Relaxed structures from a DFT study of Nb on Hf's site in free-standing monolayer 1T-HfSe2

They can include metastable forms and reference structures, such as a clean host or a free molecule. Learned potentials proposed many of the starting structures, and made any amorphous part.

A slab (Hf35NbSe72, charge -2, net moment 3 μB), relaxed in rev-vdW-DF2:
108
Lattice="22.4991 0 0 -11.2495 19.4848 0 0 0 19" pbc="T T F"
Se 1.845 1.065 7.88
Se 5.602 1.072 7.921
Se 9.369 1.075 7.93
Se 13.132 1.074 7.931
Se 16.897 1.071 7.925
Se 20.652 1.066 7.881
Se 0 4.308 7.914
Se 3.729 4.316 7.922
Se 7.49 4.324 7.92
Se 11.25 4.327 7.923
Se 15.011 4.323 7.92
Se 18.77 4.315 7.922
Se -1.865 7.569 7.934
Se 1.866 7.569 7.935
Se 5.615 7.576 7.93
Se 9.373 7.58 7.923
Se 13.127 7.579 7.922
Se 16.885 7.575 7.928
Se -3.744 10.828 7.936
Se 0.001 10.822 7.946
Se 3.746 10.829 7.94
Se 7.496 10.836 7.931
Se 11.249 10.838 7.92
Se 15.003 10.835 7.927
Se -5.627 14.085 7.934
Se -1.877 14.075 7.946
Se 1.879 14.075 7.948
Se 5.628 14.086 7.939
Se 9.376 14.098 7.924
Se 13.122 14.098 7.922
Se -7.519 17.331 7.914
Se -3.761 17.316 7.935
Se 0.001 17.315 7.94
Se 3.763 17.316 7.939
Se 7.518 17.331 7.919
Se 11.249 17.353 7.881
Nb 0 0 9.498
Hf 3.649 0 9.499
Hf 7.452 0.001 9.501
Hf 11.25 0 9.505
Hf 15.048 0.001 9.506
Hf 18.849 0.001 9.503
Hf -1.825 3.16 9.5
Hf 1.824 3.161 9.499
Hf 5.584 3.225 9.481
Hf 9.361 3.237 9.488
Hf 13.138 3.236 9.489
Hf 16.914 3.226 9.483
Hf 0 6.448 9.52
Hf -3.725 6.454 9.501
Hf 3.727 6.454 9.502
Hf 7.484 6.489 9.488
Hf 11.251 6.496 9.492
Hf 15.017 6.49 9.487
Hf -5.625 9.743 9.501
Hf -1.878 9.725 9.518
Hf 1.878 9.725 9.52
Hf 5.625 9.743 9.505
Hf 9.372 9.76 9.489
Hf 13.128 9.761 9.486
Hf -7.524 13.033 9.501
Hf -3.767 12.996 9.518
Hf 0 12.99 9.517
Hf 3.766 12.995 9.522
Hf 7.524 13.032 9.505
Hf 11.249 13.037 9.483
Hf -1.889 16.249 9.52
Hf 1.888 16.249 9.522
Hf -9.426 16.325 9.5
Hf -5.666 16.262 9.519
Hf 5.663 16.26 9.525
Hf 9.424 16.326 9.503
Se 0 2.131 11.118
Se 3.73 2.154 11.084
Se 7.486 2.169 11.069
Se 11.25 2.171 11.07
Se 15.014 2.17 11.071
Se 18.77 2.155 11.087
Se -1.873 5.386 11.079
Se 1.872 5.385 11.079
Se 5.621 5.398 11.069
Se 9.371 5.411 11.062
Se 13.129 5.412 11.062
Se 16.878 5.4 11.069
Se -3.754 8.649 11.075
Se 0 8.646 11.085
Se 3.753 8.648 11.077
Se 7.505 8.657 11.07
Se 11.251 8.665 11.062
Se 14.996 8.658 11.067
Se -5.636 11.91 11.075
Se -1.879 11.905 11.083
Se 1.877 11.905 11.086
Se 5.636 11.91 11.079
Se 9.386 11.918 11.071
Se 13.116 11.917 11.069
Se -7.521 15.17 11.079
Se -3.762 15.162 11.085
Se -0.001 15.158 11.086
Se 3.762 15.162 11.089
Se 7.523 15.171 11.083
Se 11.251 15.178 11.087
Se -9.404 18.42 11.118
Se -5.649 18.414 11.079
Se -1.883 18.411 11.077
Se 1.882 18.411 11.08
Se 5.65 18.415 11.083
Se 9.406 18.421 11.12
